Relaxed structures: amorphous Co77B13Fe10

A learned potential made each cell by melting and quenching, and DFT then relaxed it at 0 K.

A cell of the glass, with its volume free (13 B, 77 Co and 10 Fe atoms), relaxed in r2SCAN:
100
Lattice="10.1028 0 0 0 10.1028 0 0 0 10.1028" pbc="T T T"
B 4.344 4.225 0.042
B 7.916 0.596 0.14
Co 5.162 8.605 0.073
Fe 3.325 2.15 0.35
B 2.301 6.764 0.533
B 1.434 0.711 0.674
Co 5.791 0.701 0.681
Co 9.59 9.761 0.685
Co 2.539 4.797 0.77
Co 3.388 9.899 0.916
Co 8.986 4.041 0.979
Co 0.449 6.03 1.06
Co 1.064 2.621 1.278
Co 5.353 2.985 1.342
Co 6.408 7.175 1.325
Co 1.408 8.448 1.284
Co 8.897 7.623 1.567
Co 8.771 1.771 1.752
B 7.254 3.446 1.848
Co 3.753 7.594 1.814
Co 4.852 5.323 1.892
B 2.423 1.224 2.057
Co 7.597 9.685 2.105
Co 7.696 5.543 2.328
Co 0.575 0.566 2.538
Co 3.289 3.551 2.548
Co 5.309 9.146 2.547
Co 0.693 4.329 2.695
Fe 4.362 1.321 2.78
Co 6.747 1.696 2.901
Co 2.044 6.39 2.935
B 10.081 2.348 3.206
Co 2.591 9.443 3.192
Fe 10.015 8.651 3.31
Co 5.975 3.918 3.525
Co 5.684 6.793 3.526
Co 8.522 3.614 3.557
Co 9.646 6.088 3.668
Fe 7.7 7.962 3.68
Co 1.928 2.1 3.81
Co 8.703 0.705 4.098
Co 3.997 5.276 4.092
Co 3.853 7.88 4.363
B 5.497 1.951 4.528
Co 6.16 10.091 4.507
Co 1.72 4.333 4.721
Co 3.921 3.067 4.848
Co 7.276 5.626 4.762
Co 1.307 7.793 4.846
Co 3.716 0.641 4.921
Co 1.131 0.208 4.982
B 2.633 6.327 5.004
Co 7.341 2.399 5.28
Co 10.051 2.505 5.257
B 2.676 9.083 5.486
Co 9.043 6.875 5.757
Co 6.826 7.965 5.842
Co 9.253 9.15 5.761
Co 5.708 4.232 5.864
Co 5.045 6.508 5.951
Co 8.745 4.353 6.114
Co 1.026 5.945 6.235
Co 4.792 9.182 6.306
Co 7.403 0.158 6.44
Co 2.348 2.325 6.361
Fe 3.18 4.91 6.495
Co 5.21 1.541 6.599
Co 2.983 7.473 6.791
Co 0.446 0.89 7.038
B 4.307 3.271 7.119
Co 2.685 0.028 7.191
Co 0.692 3.751 7.241
Co 8.667 2.093 7.268
Co 0.749 8.296 7.275
Co 7.176 5.793 7.441
Co 6.758 3.272 7.612
Co 8.153 7.913 7.778
Co 9.67 5.996 7.931
B 3.549 1.873 7.981
Co 5.478 7.84 7.981
Fe 5.01 5.183 8.095
Co 8.994 9.956 8.38
Co 6.693 0.719 8.525
Co 2.967 3.856 8.601
Co 1.865 6.058 8.643
Co 4.415 0.178 8.747
Co 8.653 4.045 8.659
Co 1.669 1.911 8.794
Co 5.125 2.624 9.009
Fe 2.968 8.184 9.121
Fe 1.228 9.757 9.097
B 6.362 6.759 9.357
Co 10.069 7.776 9.492
Co 9.601 1.896 9.578
Co 0.706 4.13 9.561
Fe 8.327 6.179 9.897
Co 4.311 6.334 9.938
Co 7.478 8.704 9.855
Co 7.318 2.517 10.038
Fe 6.463 4.74 10.097

A cell of the glass, with its volume free (13 B, 77 Co and 10 Fe atoms), relaxed in r2SCAN:
100
Lattice="10.1149 0 0 0 10.1149 0 0 0 10.1149" pbc="T T T"
Co 8.57 1.437 0.113
Co 10.046 7.549 0.099
Co 6.353 7.909 0.117
Co 2.394 1.274 0.435
Co 2.83 5.258 0.464
Co 5.258 4.208 0.556
Co 8.347 3.885 0.832
Co 0.384 5.151 0.825
B 6.067 5.981 0.86
Co 6.506 0.243 0.982
Co 8.166 6.262 1.17
Co 0.223 10.009 1.15
Co 4.31 7.219 1.253
Co 8.249 8.585 1.252
Co 0.47 2.705 1.369
Co 3.094 3.182 1.42
B 1.191 8.277 1.427
Co 6.656 2.456 1.69
Co 2.911 9.311 1.69
B 8.432 0.349 1.855
B 8.713 2.118 1.981
B 4.898 3.291 2.28
Co 2.268 6.803 2.332
Co 4.505 1.289 2.35
Co 5.213 9.178 2.361
Co 6.295 7.135 2.512
Co 6.732 4.725 2.598
Fe 4.29 5.265 2.645
Co 10.041 7.004 2.642
Co 1.992 1.305 2.688
Co 1.63 4.593 2.743
Co 9.292 4.702 2.835
Co 9.824 0.92 3.236
Fe 7.096 0.784 3.44
Co 1.273 8.939 3.429
Fe 8.651 8.947 3.549
Co 8.261 2.913 3.734
Co 3.27 3.042 3.842
Co 8.083 6.591 3.814
Co 3.867 7.71 3.843
Co 0.61 2.985 4.083
Fe 5.699 3.025 4.118
Co 3.444 10.092 4.06
B 1.551 7.02 4.286
Co 6.296 8.596 4.358
Co 2.959 5.518 4.565
Co 5.607 6.027 4.586
B 0.103 9.705 4.832
Fe 0.165 5.356 4.851
Co 5.542 0.673 5.067
Co 1.556 1.005 5.055
Fe 7.538 4.769 5.153
Co 9.93 7.741 5.294
Co 9.188 1.304 5.396
Co 7.199 2.292 5.713
Co 2.048 8.534 5.711
Co 3.69 1.74 5.803
Co 2.113 3.709 5.86
B 5.677 7.565 5.922
Co 4.307 8.98 5.949
Co 4.599 4.114 5.999
Co 7.64 7.319 5.984
Co 9.413 3.554 6.108
Fe 7.361 9.774 6.385
Co 1.606 6.238 6.455
Co 4.046 6.53 6.461
Co 0.001 9.926 6.848
Co 6.249 5.86 7.128
B 8.966 8.243 7.076
Fe 2.307 0.182 7.241
Co 0.867 2.231 7.159
Co 9.191 5.811 7.212
Co 5.824 1.998 7.39
Co 7.419 3.887 7.365
B 0.836 4.369 7.376
Co 4.722 0.149 7.707
Fe 8.5 1.613 7.753
Co 0.731 7.926 7.852
Co 5.77 8.103 7.882
Co 3.313 2.401 7.982
Co 2.978 4.947 7.971
Co 3.209 8.076 7.961
Co 5.18 4.023 8.302
Co 8.011 7.448 8.63
Co 6.848 0.042 8.834
Co 9.39 3.741 8.824
Co 0.933 5.785 8.775
B 3.313 0.583 8.976
Co 9.175 9.474 9.007
Co 4.693 6.318 9.141
Co 0.499 1.337 9.179
Co 7.072 5.265 9.321
Co 6.914 2.768 9.381
Co 1.577 3.456 9.379
Co 1.641 9.436 9.431
B 9.056 5.777 9.451
B 3.635 3.651 9.582
Co 4.792 1.795 9.934
Fe 4.427 9.227 9.935
Co 2.37 7.361 10.008

A cell of the glass, with its volume free (13 B, 77 Co and 10 Fe atoms), relaxed in r2SCAN:
100
Lattice="10.1023 0 0 0 10.1023 0 0 0 10.1023" pbc="T T T"
Co 8.324 2.941 0.071
Co 0.333 9.129 0.205
Fe 5.798 3.246 0.485
Fe 7.376 5.047 0.521
Co 9.803 5.214 0.489
Co 6.777 7.3 0.854
Co 9.047 7.333 1.067
Fe 6.101 9.544 1.063
Co 2.641 9.573 1.061
Co 4.49 1.255 1.321
Co 8.401 9.606 1.35
Co 9.809 1.49 1.42
Fe 1.355 7.231 1.571
Co 4.535 7.795 1.567
Co 2.125 1.849 1.685
Co 7.378 1.705 1.841
Co 3.274 5.811 1.79
Co 1.46 4.142 1.898
Co 4.039 3.62 2.158
Co 9.105 3.726 2.183
Co 5.604 5.751 2.32
B 4.276 9.581 2.321
Co 0.784 9.789 2.433
B 5.644 2.334 2.483
Co 7.879 5.951 2.789
Co 6.679 3.888 3.128
Co 10.094 5.884 3.065
Co 7.015 8.175 3.137
Co 5.842 0.346 3.293
Co 9.414 8.182 3.262
Co 2.672 8.26 3.283
B 8.542 2.245 3.414
B 4.174 6.713 3.441
Co 3.064 0.559 3.528
Co 8.545 0.241 3.573
Co 0.482 2.073 3.625
B 0.585 4.109 3.838
Co 2.172 5.63 3.793
Co 2.489 3.264 3.997
Co 4.592 2.326 4.155
Co 4.799 8.56 4.173
Co 4.413 4.741 4.297
Co 6.92 1.978 4.575
Co 8.744 3.932 4.565
Fe 0.916 10.069 4.718
Fe 6.163 6.408 4.82
Co 0.995 7.59 4.75
Co 8.536 6.758 4.979
Co 6.901 9.454 5.277
Fe 3.405 6.784 5.402
Co 9.014 1.463 5.561
Co 2.501 1.605 5.631
Fe 0.429 5.439 5.555
Co 9.184 8.968 5.639
Co 4.842 0.46 5.652
Co 6.32 4.13 5.69
Co 0.637 3.062 5.914
Co 2.888 9.111 5.918
B 7.982 3.12 6.258
Co 2.653 4.614 6.253
B 4.662 5.194 6.316
Co 4.427 2.808 6.392
Co 5.167 7.942 6.461
B 0.962 8.78 6.493
Co 6.602 1.801 6.924
Co 8.378 5.039 6.863
Co 7.516 7.711 6.979
Co 0.661 0.639 7.116
B 9.569 6.678 7.124
Co 1.544 6.943 7.088
Co 8.122 0.151 7.355
Co 6.162 5.825 7.573
Co 3.338 0.611 7.662
Co 5.848 9.76 7.748
Co 2.072 2.681 7.778
Co 9.245 2.68 7.764
Co 3.737 6.365 7.869
B 3.871 8.533 7.896
Co 0.488 4.843 7.993
Co 9.673 8.525 7.964
Co 6.867 3.657 8.325
Co 4.463 4.168 8.262
B 2.492 4.605 8.261
Co 1.953 8.935 8.429
Co 4.885 1.908 8.722
B 8.765 4.409 8.87
Co 8.348 6.459 8.874
Co 5.609 7.648 8.997
Fe 9.193 0.821 9.305
Co 0.657 7.002 9.313
Co 7.727 8.838 9.3
Co 1.427 1.018 9.444
Co 6.808 1.058 9.553
Co 4.393 9.605 9.594
B 3.306 1.174 9.845
Co 3.114 7.474 9.849
Fe 0.597 3.169 9.861
Co 2.093 5.364 9.964
Co 3.147 3.206 10.06
Co 4.936 5.614 10.093

A cell of the glass, with its volume free (13 B, 77 Co and 10 Fe atoms), relaxed in r2SCAN:
100
Lattice="10.0944 0 0 0 10.0944 0 0 0 10.0944" pbc="T T T"
Fe 8.662 9.55 0.073
B 1.214 2.276 0.159
Co 2.906 8.043 0.234
Co 3.913 0.102 0.344
Co 6.836 7.632 0.336
Fe 9.622 5.512 0.531
Fe 1.388 10.02 0.628
Co 0.33 7.805 0.674
Fe 4.94 2.301 0.752
Co 3.26 4.018 0.893
Co 4.636 6.392 0.884
Co 7.201 5.352 1.006
Co 1.942 6.003 1.041
Co 7.303 1.57 1.074
Co 9.779 1.46 1.244
B 6.622 3.493 1.2
Co 0.953 3.694 1.603
Co 2.508 1.755 1.801
Co 5.07 8.455 1.948
Co 8.54 3.515 2.009
B 1.467 8.44 2.149
Co 7.204 9.513 2.117
B 6.26 6.691 2.214
Co 8.274 7.262 2.229
Co 5.101 4.63 2.325
Co 9.607 9.187 2.414
Co 5.002 0.77 2.547
B 8.911 5.401 2.527
Co 3.019 9.631 2.474
Co 3.042 7.259 2.766
Co 0.447 6.798 2.852
B 10.068 2.578 3.029
Co 6.365 2.679 3.113
Co 8.495 1.289 3.224
Co 2.39 4.999 3.226
Fe 0.833 0.63 3.31
Co 3.823 3.002 3.267
B 1.734 2.917 3.539
Co 7.074 5.174 3.475
Co 0.144 4.456 3.708
Co 4.985 6.515 3.922
B 8.26 9.454 3.932
Co 6.82 7.877 3.975
Co 4.574 9.102 4.247
Co 1.712 8.714 4.267
Co 6.616 0.381 4.361
Co 2.721 1.06 4.467
B 3.879 4.923 4.484
Fe 8.235 3.214 4.635
Co 8.734 6.083 4.635
Co 9.601 8.305 4.823
Fe 4.856 1.682 4.936
Co 0.44 2.294 5.043
Co 5.6 4.084 5.048
Co 0.981 6.272 5.038
Co 3.078 6.995 5.217
Co 2.818 3.499 5.491
Co 8.755 0.688 5.578
Co 0.063 4.363 6.022
Co 6.69 6.267 6.036
Co 7.536 8.775 5.986
Co 3.185 9.353 6.093
Co 1.004 0.369 6.301
Co 5.148 7.889 6.265
Co 6.82 2.252 6.374
Co 5.657 0.104 6.531
Co 4.246 5.533 6.512
B 4.765 2.84 6.613
Co 7.943 4.46 6.639
Co 1.169 8.022 6.647
Co 9.132 6.81 6.815
Co 3.354 1.39 6.967
Fe 1.887 5.364 7.084
Fe 9.091 2.382 7.272
Co 9.348 9.222 7.428
Co 1.329 2.778 7.453
Co 5.847 4.248 7.526
Co 3.199 7.487 7.668
Co 7.551 0.647 8.045
Fe 3.564 3.612 8.143
Co 6.838 8.44 8.157
Co 9.649 4.954 8.255
Co 4.487 9.329 8.288
Co 2.145 9.585 8.335
Co 5.32 1.771 8.477
Co 5.33 6.685 8.49
Co 7.413 5.744 8.685
Co 0.23 0.942 8.832
Co 1.149 6.82 8.802
Co 7.324 3.176 9.082
Co 8.877 7.425 9.095
B 0.389 8.905 9.093
Co 3.339 5.737 9.156
Co 2.791 1.732 9.317
Co 1.563 4.236 9.36
B 8.513 1.529 9.574
Co 9.581 3.199 9.728
Co 5.368 4.415 9.807
B 4.982 8.228 9.923
Co 6.16 9.986 10.07
